Relaxed structures from a DFT study of Sb on La's site in La2O3 (P-3m1)

They can include metastable forms and reference structures, such as a clean host or a free molecule. Learned potentials proposed many of the starting structures, and made any amorphous part.

A periodic cell (La47O72Sb, charge +2), relaxed in HSE06:
120
Lattice="0 13.5758 0 11.757 -6.7879 0 0 -6.7879 -12.2783" pbc="T T T"
O 1.959 -7.383 -11.527
O 0.455 -4.778 -11.545
O 3.464 -4.778 -11.546
O 0.01 2.302 -11.4
O 3.909 2.302 -11.4
O 5.837 -7.894 -11.254
O 9.839 -7.942 -11.347
O 7.801 -4.551 -11.328
O 1.96 -1.17 -11.335
O 5.836 -1.154 -11.348
O 9.839 -1.106 -11.253
O 7.875 2.237 -11.328
La 5.788 -5.621 -10.757
La 0.018 -2.344 -10.78
La 3.901 -2.346 -10.781
La 1.96 1.129 -10.754
La 9.888 1.168 -10.757
La 0.069 4.561 -10.767
La 3.849 4.562 -10.767
La 7.838 -9.053 -10.713
La 9.812 -5.651 -10.735
La 7.837 -2.265 -10.713
La 5.863 1.137 -10.735
Sb 1.959 -5.639 -10.523
O 10.02 -10.286 -9.359
O 3.441 -6.482 -9.376
O 1.96 -3.92 -9.399
O 5.656 -3.499 -9.359
O 1.959 3.615 -9.391
O 0.478 7.095 -9.376
O 7.873 -6.827 -9.16
O 9.819 -3.42 -9.201
O 7.802 -0.04 -9.159
O 0.047 0.056 -9.199
O 3.872 0.058 -9.198
O 5.857 3.368 -9.201
La 9.857 -7.917 -7.747
La 7.819 -4.633 -7.721
La 3.886 -4.523 -7.653
La 11.701 -4.462 -7.703
La 9.657 -1.224 -7.689
La 5.818 -1.129 -7.746
La 1.96 -0.924 -7.657
La 7.857 2.155 -7.721
La 3.975 2.325 -7.703
La 6.018 5.563 -7.689
La 1.959 5.744 -7.678
La 0.033 9.053 -7.653
O 5.821 -5.739 -7.113
O 9.81 -5.666 -7.059
O 7.756 -2.362 -7.128
O 0.1 -2.242 -7.101
O 3.819 -2.242 -7.101
O 11.734 -2.179 -7.113
O 9.855 1.049 -7.114
O 5.865 1.122 -7.058
O 1.959 1.289 -7.073
O 7.919 4.427 -7.128
O 3.942 4.609 -7.113
O 1.959 7.98 -6.888
O 9.781 -7.961 -5.37
O 5.895 -1.173 -5.37
O 7.794 -4.588 -5.291
O 9.708 -1.177 -5.287
O 7.882 2.2 -5.291
O 5.968 5.611 -5.287
O 1.959 5.723 -5.291
O 3.962 -4.508 -5.19
O 11.732 -4.484 -5.21
O 1.96 -0.991 -5.204
O 3.944 2.305 -5.21
O 11.714 2.28 -5.19
La 11.747 -9.003 -4.61
La 5.871 -5.713 -4.601
La 9.776 -5.719 -4.607
La 7.786 -2.335 -4.607
La 3.929 -2.215 -4.61
La 5.9 1.069 -4.607
La 9.805 1.075 -4.602
La 1.959 1.254 -4.562
La 7.89 4.453 -4.607
La 0.016 4.598 -4.619
La 3.903 4.598 -4.619
La 1.959 7.967 -4.548
O 1.958 3.722 -3.184
O 11.423 -6.937 -3.137
O 4.253 -0.148 -3.137
O 11.703 -0.056 -3.086
O 3.973 6.731 -3.086
O 1.959 10.265 -3.077
O 9.735 -3.415 -3.009
O 5.917 -3.346 -3.022
O 7.798 -0.03 -3.028
O 5.941 3.372 -3.009
O 9.758 3.442 -3.022
O 7.878 6.758 -3.029
O 1.959 1.142 -2.028
La 11.735 -4.53 -1.68
La 1.959 -1.119 -1.67
La 3.941 2.257 -1.681
La 1.959 5.626 -1.568
La 7.852 -4.515 -1.525
La 5.88 -1.122 -1.545
La 9.78 -1.147 -1.537
La 7.823 2.273 -1.525
La 11.741 2.285 -1.549
La 5.896 5.641 -1.537
La 9.796 5.666 -1.545
La 3.935 9.073 -1.549
O 11.742 -2.328 -0.859
O 9.8 1.131 -0.878
O 3.933 4.46 -0.859
O 1.96 7.917 -0.933
O 5.876 7.919 -0.878
O 9.847 -5.612 -0.816
O 7.831 -2.262 -0.806
O 3.858 -2.238 -0.845
O 5.829 1.176 -0.815
O 7.845 4.526 -0.806
O 0.06 11.338 -0.844

A periodic cell (La47O72Sb), relaxed in HSE06:
120
Lattice="0 13.5758 0 11.757 -6.7879 0 0 -6.7879 -12.2783" pbc="T T T"
O 11.738 -11.299 -11.359
O 5.867 -7.917 -11.403
O 9.81 -7.917 -11.403
O 7.838 -4.528 -11.399
O 1.959 -1.129 -11.364
O 5.897 -1.147 -11.409
O 9.78 -1.147 -11.409
O 3.939 2.277 -11.359
O 7.838 2.263 -11.386
O 1.961 5.659 -11.364
O 3.907 -4.53 -11.349
O 0.013 2.258 -11.349
La 7.838 -9.041 -10.761
La 7.838 -2.278 -10.751
La 1.938 -5.653 -10.722
La 5.878 -5.655 -10.745
La 9.799 -5.655 -10.745
La 3.933 -2.255 -10.727
La 11.744 -2.255 -10.728
La 0.004 -2.248 -10.73
La 1.982 1.135 -10.722
La 5.89 1.103 -10.748
La 9.787 1.104 -10.748
La 3.916 4.539 -10.73
O 9.717 -10.119 -9.161
O 7.838 -6.864 -9.195
O 3.958 -6.822 -9.19
O 11.719 -6.822 -9.191
O 1.932 -3.388 -9.183
O 5.898 -3.398 -9.202
O 9.779 -3.398 -9.202
O 3.953 -0.002 -9.216
O 7.838 0.028 -9.211
O 11.724 -0.002 -9.216
O 1.988 3.4 -9.183
O 5.959 3.457 -9.161
La 9.806 -7.915 -7.729
La 3.933 -4.533 -7.687
La 7.838 -4.502 -7.695
La 11.744 -4.533 -7.688
La 1.946 -1.156 -7.683
La 5.876 -1.115 -7.679
La 9.801 -1.115 -7.679
La 3.912 2.259 -7.698
La 7.838 2.269 -7.735
La 1.973 5.632 -7.683
La 5.871 5.661 -7.728
La 0.008 9.047 -7.698
O 1.945 1.113 -7.059
O 1.975 7.901 -7.059
O 11.729 -9.046 -7.017
O 5.889 -5.677 -7.024
O 9.788 -5.676 -7.025
O 3.924 -2.267 -7.034
O 11.753 -2.267 -7.034
O 7.838 -2.233 -7.031
O 5.903 1.152 -7.025
O 9.774 1.152 -7.025
O 3.948 4.529 -7.017
O 7.838 4.534 -6.866
O 3.932 -4.535 -5.253
O 7.838 -4.473 -5.295
O 11.745 -4.535 -5.253
O 3.88 2.237 -5.307
O 0.04 9.025 -5.308
O 9.652 -8.001 -5.219
O 1.949 -1.15 -5.249
O 5.872 -1.111 -5.233
O 9.805 -1.111 -5.234
O 7.838 2.441 -5.226
O 1.971 5.638 -5.249
O 6.024 5.575 -5.219
Sb 7.839 4.532 -4.829
La 11.739 -9.094 -4.574
La 5.923 -5.651 -4.578
La 9.754 -5.651 -4.578
La 3.917 -2.27 -4.589
La 7.838 -2.233 -4.594
La 1.942 1.113 -4.603
La 5.856 1.176 -4.579
La 9.821 1.176 -4.579
La 0.003 4.518 -4.589
La 3.938 4.481 -4.574
La 1.978 7.901 -4.604
O 11.708 -6.828 -3.099
O 5.863 -3.406 -3.082
O 9.814 -3.405 -3.082
O 3.903 0.009 -3.071
O 7.839 0.092 -3.108
O 1.965 3.386 -3.079
O 3.969 6.748 -3.099
O 0.016 6.797 -3.071
O 1.955 10.174 -3.079
O 5.574 3.228 -3.028
O 10.103 3.228 -3.028
O 7.839 7.125 -3.033
La 7.838 -4.529 -1.558
La 5.864 -1.117 -1.559
La 9.813 -1.117 -1.559
La 7.838 2.258 -1.603
La 5.882 5.645 -1.607
La 9.795 5.645 -1.607
La 11.742 -4.523 -1.547
La 1.947 -1.133 -1.545
La 3.908 2.263 -1.546
La 1.973 5.655 -1.545
La 0.012 9.051 -1.546
La 3.935 9.052 -1.547
O 9.82 -5.682 -0.88
O 3.91 -2.26 -0.895
O 7.838 -2.213 -0.933
O 1.91 1.114 -0.875
O 5.895 1.127 -0.878
O 9.782 1.127 -0.878
O 0.01 4.528 -0.895
O 3.922 4.55 -0.865
O 7.838 4.515 -0.948
O 11.755 4.55 -0.865
O 2.01 7.902 -0.875
O 5.857 7.893 -0.88

A periodic cell (La47O72Sb, charge -2), relaxed in HSE06:
120
Lattice="0 13.5758 0 11.757 -6.7879 0 0 -6.7879 -12.2783" pbc="T T T"
O 7.923 -4.478 -11.55
O 11.713 -11.328 -11.4
O 9.822 -7.934 -11.447
O 11.723 -4.563 -11.373
O 1.983 -1.124 -11.374
O 5.884 -1.083 -11.433
O 9.764 -1.131 -11.406
O 3.897 2.217 -11.418
O 7.842 2.275 -11.426
O 1.867 5.608 -11.397
O 5.889 -8.049 -11.338
La 9.692 -5.693 -10.759
La 7.785 -2.321 -10.767
La 3.846 4.455 -10.767
La 7.888 -9.035 -10.716
Sb 5.153 -5.963 -10.716
La 1.841 -5.732 -10.704
La 0.002 -2.268 -10.716
La 11.686 -2.305 -10.744
La 1.938 1.126 -10.717
La 9.754 1.126 -10.727
La 5.893 1.162 -10.727
La 3.974 -2.13 -10.619
O 3.734 -4.407 -10.218
O 3.89 -7.034 -9.345
O 11.748 -0.012 -9.256
O 1.962 3.362 -9.253
O 9.794 -10.201 -9.206
O 9.729 -3.396 -9.211
O 3.967 0.028 -9.242
O 7.861 0.097 -9.185
O 5.903 3.304 -9.193
O 8.152 -7.011 -9.114
O 1.57 -3.157 -9.052
O 6.083 -2.964 -9.063
O 0.018 -0.014 -9.138
La 3.969 -4.456 -7.788
La 7.812 -4.448 -7.756
La 5.946 5.709 -7.794
La 11.751 -4.553 -7.697
La 1.866 -1.159 -7.662
La 9.815 -1.117 -7.701
La 3.965 2.249 -7.672
La 7.839 2.269 -7.66
La 1.976 5.626 -7.725
La -0.001 9.108 -7.678
La 9.775 -7.883 -7.637
La 5.92 -1.097 -7.629
O 2.024 7.924 -7.152
O 5.876 -5.602 -7.072
O 0.036 4.506 -7.092
O 3.965 4.525 -7.097
O 9.78 -5.594 -6.996
O 3.903 -2.251 -7.041
O 7.895 -2.212 -6.951
O 9.794 1.131 -7.006
O 1.972 1.15 -7.033
O 5.903 1.177 -6.97
O 7.814 4.516 -6.983
O 11.682 -9.055 -6.887
O 5.882 5.746 -5.362
O 7.815 -4.492 -5.261
O 1.909 -1.158 -5.256
O 9.904 -1.156 -5.308
O 1.976 5.659 -5.323
O 3.917 -4.515 -5.197
O 3.949 2.245 -5.197
O 0.004 2.269 -5.245
O 0.052 9.028 -5.233
O 9.769 -7.869 -5.136
O 5.864 -1.1 -5.138
O 7.844 2.274 -5.146
La 5.898 -5.624 -4.629
La 9.766 -5.598 -4.589
La 3.88 -2.248 -4.576
La 7.894 -2.21 -4.564
La 1.959 1.101 -4.607
La 9.82 1.093 -4.582
La 0.046 4.528 -4.614
La 3.979 4.549 -4.648
La 7.776 4.574 -4.578
La 1.978 7.9 -4.627
La 11.721 -9.073 -4.538
La 5.919 1.148 -4.485
O 8.154 -0.144 -3.215
O 5.798 3.711 -3.204
O 9.816 -3.392 -3.091
O 3.621 -0.076 -3.087
O 0.088 6.731 -3.102
O 7.761 6.859 -3.096
O 5.853 -3.345 -2.995
O 0.045 0.03 -2.996
O 2.043 3.366 -3.05
O 9.842 3.367 -3.038
O 3.891 6.697 -3.03
O 1.948 10.169 -3.044
O 5.942 1.129 -1.9
La 3.899 2.208 -1.695
La 7.803 -4.512 -1.562
La 9.833 -1.162 -1.588
La 7.935 2.289 -1.58
La 5.838 5.658 -1.567
La 9.788 5.669 -1.563
La 0.018 9.028 -1.551
La 3.9 9.037 -1.575
La 11.755 -4.541 -1.548
La 5.843 -1.174 -1.495
La 1.932 -1.109 -1.545
La 2.008 5.605 -1.524
O 7.82 4.562 -0.991
O 9.777 -5.655 -0.921
O 3.879 -2.292 -0.892
O 7.835 -2.238 -0.914
O 9.837 1.089 -0.945
O 0.055 4.495 -0.922
O 11.711 4.498 -0.898
O 1.957 7.885 -0.887
O 5.859 7.946 -0.913
O 1.986 1.199 -0.807
O 3.946 4.333 -0.743

A periodic cell (La47O72Sb, charge +2), relaxed in DD-r2SCAN (22.5% exact exchange):
120
Lattice="0 13.59 0 11.7693 -6.795 0 0 -6.795 -12.2225" pbc="T T T"
O 1.96 -7.38 -11.46
O 0.463 -4.785 -11.478
O 3.458 -4.785 -11.478
O 9.849 -7.947 -11.283
O 7.807 -4.548 -11.268
O 1.96 -1.172 -11.27
O 5.841 -1.152 -11.283
O 7.883 2.247 -11.268
O 0.009 2.31 -11.336
O 3.911 2.31 -11.335
O 5.837 -7.895 -11.197
O 9.853 -1.1 -11.197
La 7.843 -9.056 -10.651
La 9.819 -5.652 -10.674
La 5.796 -5.622 -10.692
La 0.017 -2.342 -10.714
La 3.904 -2.342 -10.714
La 7.846 -2.261 -10.651
La 1.96 1.135 -10.692
La 5.871 1.143 -10.674
La 9.893 1.173 -10.692
La 0.066 4.571 -10.703
La 3.855 4.571 -10.703
Sb 1.96 -5.643 -10.469
O 10.008 -10.285 -9.296
O 3.437 -6.483 -9.325
O 1.96 -3.931 -9.345
O 5.682 -3.49 -9.296
O 1.96 3.599 -9.323
O 0.483 7.107 -9.325
O 9.832 -3.409 -9.166
O 0.043 0.047 -9.159
O 3.878 0.047 -9.159
O 5.858 3.386 -9.166
O 7.865 -6.819 -9.13
O 7.824 -0.024 -9.13
La 9.867 -7.923 -7.716
La 7.821 -4.622 -7.692
La 11.72 -4.463 -7.672
La 9.674 -1.214 -7.659
La 5.823 -1.128 -7.716
La 7.869 2.173 -7.692
La 3.97 2.332 -7.672
La 6.016 5.581 -7.659
La 3.885 -4.528 -7.608
La 1.96 -0.933 -7.625
La 1.96 5.753 -7.632
La 0.035 9.062 -7.608
O 5.826 -5.736 -7.079
O 7.77 -2.348 -7.099
O 0.097 -2.245 -7.067
O 3.824 -2.245 -7.067
O 11.745 -2.177 -7.078
O 9.864 1.059 -7.079
O 7.92 4.447 -7.099
O 3.945 4.618 -7.078
O 9.817 -5.664 -7.038
O 5.873 1.131 -7.038
O 1.96 1.281 -7.042
O 1.96 7.987 -6.839
O 9.792 -7.961 -5.34
O 7.802 -4.58 -5.264
O 5.898 -1.166 -5.34
O 9.721 -1.168 -5.255
O 7.888 2.215 -5.264
O 5.968 5.627 -5.255
O 11.746 -4.487 -5.186
O 1.96 -0.997 -5.171
O 3.944 2.308 -5.186
O 1.96 5.724 -5.246
O 3.965 -4.511 -5.149
O 11.725 2.284 -5.149
La 11.756 -9.011 -4.578
La 5.881 -5.709 -4.567
La 9.785 -5.713 -4.585
La 7.796 -2.324 -4.578
La 3.934 -2.216 -4.578
La 5.905 1.082 -4.585
La 9.809 1.086 -4.566
La 7.894 4.471 -4.578
La 0.008 4.6 -4.585
La 3.913 4.6 -4.585
La 1.96 1.251 -4.529
La 1.96 7.973 -4.502
O 1.96 3.704 -3.152
O 11.453 -6.927 -3.116
O 4.237 -0.133 -3.116
O 11.718 -0.052 -3.055
O 3.972 6.743 -3.055
O 1.96 10.268 -3.052
O 9.749 -3.407 -3.005
O 5.918 -3.345 -3.006
O 7.804 -0.018 -3.017
O 5.941 3.388 -3.005
O 9.772 3.45 -3.006
O 7.886 6.777 -3.017
O 1.96 1.144 -1.988
La 11.753 -4.534 -1.669
La 1.96 -1.113 -1.659
La 3.937 2.261 -1.669
La 1.96 5.634 -1.554
La 7.859 -4.515 -1.517
La 5.883 -1.116 -1.53
La 9.793 -1.144 -1.526
La 7.831 2.28 -1.517
La 11.754 2.292 -1.542
La 5.897 5.651 -1.526
La 9.807 5.679 -1.531
La 3.936 9.087 -1.542
O 9.807 1.138 -0.872
O 1.96 7.927 -0.922
O 5.883 7.933 -0.872
O 9.854 -5.611 -0.808
O 7.837 -2.257 -0.803
O 11.752 -2.327 -0.846
O 3.863 -2.235 -0.835
O 5.836 1.184 -0.808
O 3.938 4.468 -0.846
O 7.853 4.538 -0.803
O 0.058 11.355 -0.836

A periodic cell (La47O72Sb), relaxed in DD-r2SCAN (22.5% exact exchange):
120
Lattice="0 13.59 0 11.7693 -6.795 0 0 -6.795 -12.2225" pbc="T T T"
O 5.902 -1.146 -11.352
O 9.791 -1.146 -11.352
O 11.751 -11.311 -11.303
O 5.873 -7.925 -11.348
O 9.82 -7.925 -11.348
O 3.911 -4.534 -11.293
O 7.846 -4.531 -11.341
O 1.961 -1.131 -11.31
O 0.012 2.261 -11.293
O 3.942 2.279 -11.303
O 7.846 2.266 -11.328
O 1.963 5.664 -11.31
La 7.846 -9.049 -10.712
La 1.942 -5.66 -10.666
La 5.886 -5.66 -10.691
La 9.807 -5.66 -10.691
La 0.003 -2.251 -10.677
La 3.937 -2.256 -10.674
La 7.846 -2.278 -10.694
La 11.756 -2.256 -10.674
La 1.982 1.135 -10.666
La 5.894 1.105 -10.694
La 9.798 1.105 -10.694
La 3.92 4.544 -10.677
O 7.846 -6.869 -9.152
O 3.956 -6.825 -9.151
O 11.737 -6.825 -9.151
O 5.901 -3.401 -9.157
O 9.791 -3.401 -9.157
O 3.953 -0.001 -9.172
O 7.846 0.023 -9.167
O 11.74 -0.001 -9.172
O 9.731 -10.132 -9.121
O 1.936 -3.391 -9.142
O 1.988 3.404 -9.142
O 5.962 3.458 -9.121
La 9.813 -7.924 -7.695
La 3.936 -4.536 -7.66
La 7.846 -4.509 -7.665
La 11.757 -4.536 -7.66
La 1.949 -1.154 -7.654
La 3.918 2.263 -7.671
La 7.846 2.273 -7.704
La 1.974 5.641 -7.654
La 5.879 5.666 -7.695
La 0.005 9.058 -7.671
La 5.883 -1.117 -7.649
La 9.81 -1.117 -7.649
O 11.739 -9.053 -6.989
O 5.894 -5.686 -6.996
O 9.799 -5.686 -6.996
O 3.927 -2.268 -7.005
O 11.765 -2.268 -7.005
O 7.846 -2.239 -7.002
O 1.949 1.117 -7.031
O 5.911 1.154 -6.996
O 9.781 1.154 -6.996
O 3.954 4.537 -6.988
O 1.975 7.912 -7.031
O 7.846 4.538 -6.826
O 7.846 -4.482 -5.268
O 3.887 2.242 -5.281
O 0.037 9.037 -5.281
O 9.65 -8.017 -5.187
O 3.936 -4.539 -5.226
O 11.757 -4.538 -5.226
O 1.951 -1.15 -5.221
O 5.877 -1.112 -5.205
O 9.815 -1.112 -5.205
O 7.846 2.457 -5.194
O 1.973 5.645 -5.221
O 6.043 5.573 -5.187
Sb 7.846 4.536 -4.8
La 5.927 -5.658 -4.553
La 9.766 -5.658 -4.553
La 3.921 -2.272 -4.563
La 7.846 -2.238 -4.564
La 1.945 1.117 -4.577
La 5.863 1.177 -4.553
La 9.83 1.177 -4.553
La 0.003 4.523 -4.563
La 1.979 7.912 -4.577
La 11.75 -9.102 -4.55
La 3.942 4.488 -4.55
O 11.722 -6.83 -3.091
O 5.874 -3.411 -3.07
O 9.819 -3.411 -3.07
O 3.91 0.013 -3.059
O 7.847 0.087 -3.098
O 1.97 3.389 -3.067
O 0.013 6.808 -3.059
O 3.971 6.76 -3.091
O 1.953 10.184 -3.067
O 5.589 3.236 -3.007
O 10.104 3.236 -3.007
O 7.847 7.122 -3.011
La 7.846 -4.532 -1.554
La 5.871 -1.115 -1.56
La 9.822 -1.115 -1.56
La 7.846 2.271 -1.608
La 5.896 5.648 -1.613
La 9.797 5.648 -1.613
La 11.753 -4.53 -1.546
La 1.947 -1.135 -1.545
La 3.911 2.266 -1.54
La 1.976 5.66 -1.545
La 0.012 9.061 -1.54
La 3.94 9.06 -1.546
O 9.83 -5.688 -0.881
O 3.914 -2.263 -0.9
O 7.846 -2.214 -0.934
O 1.912 1.114 -0.875
O 5.903 1.129 -0.879
O 9.79 1.129 -0.879
O 0.009 4.532 -0.9
O 7.846 4.521 -0.935
O 3.927 4.556 -0.867
O 11.766 4.556 -0.867
O 2.012 7.909 -0.875
O 5.863 7.902 -0.881

A periodic cell (La47O72Sb, charge -2), relaxed in DD-r2SCAN (22.5% exact exchange):
120
Lattice="0 13.59 0 11.7693 -6.795 0 0 -6.795 -12.2225" pbc="T T T"
O 7.942 -4.475 -11.498
O 11.721 -11.337 -11.353
O 9.828 -7.944 -11.4
O 5.884 -1.084 -11.385
O 9.774 -1.134 -11.36
O 3.9 2.217 -11.37
O 7.85 2.274 -11.375
O 5.894 -8.061 -11.275
O 11.737 -4.568 -11.33
O 1.981 -1.125 -11.329
O 1.868 5.615 -11.343
La 7.893 -9.049 -10.669
Sb 5.152 -5.977 -10.695
La 1.839 -5.731 -10.658
La 9.706 -5.698 -10.713
La -0.001 -2.267 -10.673
La 7.79 -2.318 -10.721
La 11.696 -2.31 -10.698
La 1.938 1.125 -10.671
La 9.766 1.123 -10.682
La 5.897 1.161 -10.682
La 3.851 4.455 -10.717
La 3.972 -2.14 -10.574
O 3.748 -4.422 -10.225
O 3.898 -7.022 -9.316
O 9.808 -10.206 -9.168
O 9.752 -3.401 -9.177
O 3.96 0.032 -9.196
O 11.751 -0.008 -9.217
O 7.86 0.078 -9.155
O 5.907 3.31 -9.163
O 1.959 3.365 -9.217
O 8.151 -7 -9.068
O 0.01 -0.02 -9.116
O 1.605 -3.18 -9.031
O 6.06 -2.98 -9.03
La 3.974 -4.459 -7.776
La 5.953 5.716 -7.778
La 11.757 -4.554 -7.677
La 7.813 -4.473 -7.744
La 9.819 -1.125 -7.679
La 3.964 2.249 -7.65
La 11.768 2.316 -7.657
La 1.974 5.632 -7.708
La 9.791 -7.897 -7.614
La 1.877 -1.159 -7.64
La 5.925 -1.098 -7.606
La 7.845 2.271 -7.634
O 0.033 4.512 -7.069
O 3.966 4.531 -7.084
O 2.024 7.93 -7.135
O 5.875 -5.614 -7.048
O 9.791 -5.604 -6.976
O 3.905 -2.253 -7.019
O 9.802 1.129 -6.987
O 1.967 1.15 -7.013
O 5.908 1.179 -6.951
O 7.824 4.518 -6.966
O 11.705 -9.067 -6.873
O 7.899 -2.227 -6.937
O 9.906 -1.159 -5.282
O 1.976 5.665 -5.306
O 5.888 5.745 -5.342
O 3.918 -4.52 -5.187
O 7.82 -4.506 -5.244
O 1.914 -1.155 -5.234
O 3.949 2.248 -5.181
O 0 2.272 -5.225
O 0.049 9.035 -5.214
O 9.783 -7.883 -5.121
O 5.871 -1.103 -5.125
O 7.852 2.275 -5.13
La 5.897 -5.633 -4.612
La 9.775 -5.609 -4.572
La 3.887 -2.253 -4.559
La 1.958 1.105 -4.589
La 9.828 1.093 -4.564
La 0.044 4.533 -4.595
La 3.98 4.551 -4.635
La 7.787 4.575 -4.56
La 1.982 7.908 -4.614
La 11.738 -9.081 -4.52
La 7.892 -2.223 -4.549
La 5.923 1.146 -4.463
O 8.133 -0.139 -3.199
O 5.804 3.694 -3.19
O 9.82 -3.399 -3.08
O 3.648 -0.074 -3.077
O 0.083 6.74 -3.094
O 7.776 6.855 -3.086
O 5.861 -3.353 -3.004
O 0.043 0.028 -3
O 2.035 3.376 -3.05
O 9.846 3.374 -3.039
O 3.897 6.712 -3.035
O 1.953 10.18 -3.042
O 5.949 1.135 -1.883
La 3.909 2.21 -1.684
La 7.813 -4.517 -1.57
La 11.763 -4.544 -1.558
La 9.837 -1.163 -1.593
La 7.94 2.292 -1.586
La 5.844 5.665 -1.572
La 9.795 5.674 -1.574
La 0.018 9.034 -1.561
La 3.904 9.046 -1.584
La 5.849 -1.165 -1.499
La 1.936 -1.111 -1.545
La 2.007 5.611 -1.533
O 9.847 1.089 -0.957
O 7.825 4.57 -0.996
O 9.787 -5.662 -0.929
O 3.885 -2.297 -0.898
O 7.838 -2.243 -0.918
O 0.051 4.502 -0.93
O 11.725 4.503 -0.91
O 1.96 7.893 -0.898
O 5.866 7.955 -0.922
O 1.98 1.2 -0.819
O 3.947 4.345 -0.754

A periodic cell (La47O72Sb, charge +2), relaxed in r2SCAN:
120
Lattice="0 13.632 0 11.8057 -6.816 0 0 -6.816 -12.2535" pbc="T T T"
O 1.966 -7.415 -11.492
O 0.454 -4.794 -11.511
O 3.478 -4.794 -11.511
O 0.009 2.315 -11.367
O 3.924 2.315 -11.367
O 9.878 -7.97 -11.311
O 7.833 -4.562 -11.298
O 1.966 -1.175 -11.299
O 5.86 -1.154 -11.311
O 7.905 2.255 -11.298
O 5.856 -7.92 -11.226
O 9.882 -1.104 -11.226
La 7.868 -9.085 -10.676
La 9.85 -5.669 -10.701
La 5.816 -5.64 -10.718
La 0.016 -2.348 -10.739
La 3.917 -2.348 -10.739
La 7.87 -2.269 -10.676
La 1.966 1.14 -10.718
La 5.888 1.147 -10.701
La 9.922 1.176 -10.718
La 0.065 4.583 -10.728
La 3.868 4.583 -10.728
Sb 1.966 -5.661 -10.494
O 1.966 -3.928 -9.361
O 1.966 3.605 -9.351
O 10.039 -10.317 -9.322
O 3.461 -6.51 -9.341
O 5.699 -3.501 -9.322
O 0.472 7.122 -9.34
O 7.89 -6.838 -9.151
O 9.865 -3.422 -9.19
O 0.043 0.05 -9.18
O 3.89 0.05 -9.18
O 7.849 -0.022 -9.151
O 5.873 3.394 -9.19
La 9.896 -7.946 -7.738
La 7.846 -4.637 -7.713
La 11.756 -4.479 -7.693
La 9.707 -1.216 -7.682
La 5.843 -1.13 -7.738
La 7.892 2.179 -7.713
La 3.983 2.337 -7.693
La 6.031 5.6 -7.682
La 1.966 5.769 -7.651
La 3.899 -4.54 -7.627
La 1.966 -0.938 -7.648
La 0.034 9.092 -7.627
O 5.845 -5.753 -7.093
O 9.847 -5.682 -7.055
O 7.796 -2.356 -7.119
O 0.095 -2.25 -7.084
O 3.837 -2.25 -7.084
O 11.782 -2.186 -7.095
O 5.891 1.134 -7.055
O 9.893 1.063 -7.093
O 1.966 1.284 -7.058
O 7.943 4.46 -7.119
O 3.956 4.63 -7.095
O 1.966 8.013 -6.856
O 9.821 -7.986 -5.354
O 5.917 -1.17 -5.354
O 7.826 -4.594 -5.276
O 9.752 -1.172 -5.27
O 7.912 2.222 -5.276
O 5.986 5.644 -5.27
O 1.966 5.742 -5.259
O 3.978 -4.524 -5.161
O 11.782 -4.501 -5.198
O 1.966 -1.001 -5.186
O 3.957 2.315 -5.198
O 11.761 2.292 -5.161
La 11.792 -9.038 -4.588
La 5.899 -5.728 -4.576
La 9.815 -5.732 -4.594
La 7.821 -2.331 -4.589
La 3.946 -2.222 -4.588
La 5.924 1.084 -4.594
La 9.839 1.088 -4.576
La 7.918 4.485 -4.589
La 0.008 4.614 -4.595
La 3.925 4.614 -4.595
La 1.966 1.253 -4.543
La 1.966 7.998 -4.51
O 1.966 3.717 -3.161
O 11.489 -6.95 -3.126
O 4.25 -0.134 -3.126
O 11.753 -0.054 -3.065
O 3.985 6.762 -3.065
O 1.966 10.3 -3.06
O 5.938 -3.351 -3.013
O 9.776 -3.415 -3.011
O 7.827 -0.021 -3.026
O 5.963 3.402 -3.011
O 9.801 3.464 -3.013
O 7.911 6.795 -3.026
O 1.966 1.147 -1.985
La 11.787 -4.546 -1.675
La 1.966 -1.119 -1.664
La 3.951 2.27 -1.675
La 1.966 5.652 -1.559
La 7.883 -4.527 -1.524
La 5.902 -1.12 -1.537
La 9.822 -1.147 -1.533
La 7.855 2.289 -1.524
La 11.79 2.299 -1.549
La 5.916 5.669 -1.533
La 9.836 5.696 -1.537
La 3.949 9.115 -1.549
O 9.837 1.141 -0.877
O 1.966 7.952 -0.926
O 5.902 7.957 -0.877
O 9.883 -5.628 -0.812
O 7.861 -2.264 -0.804
O 11.788 -2.333 -0.849
O 3.876 -2.244 -0.839
O 5.856 1.188 -0.812
O 3.95 4.483 -0.849
O 7.877 4.552 -0.804
O 0.057 11.388 -0.839
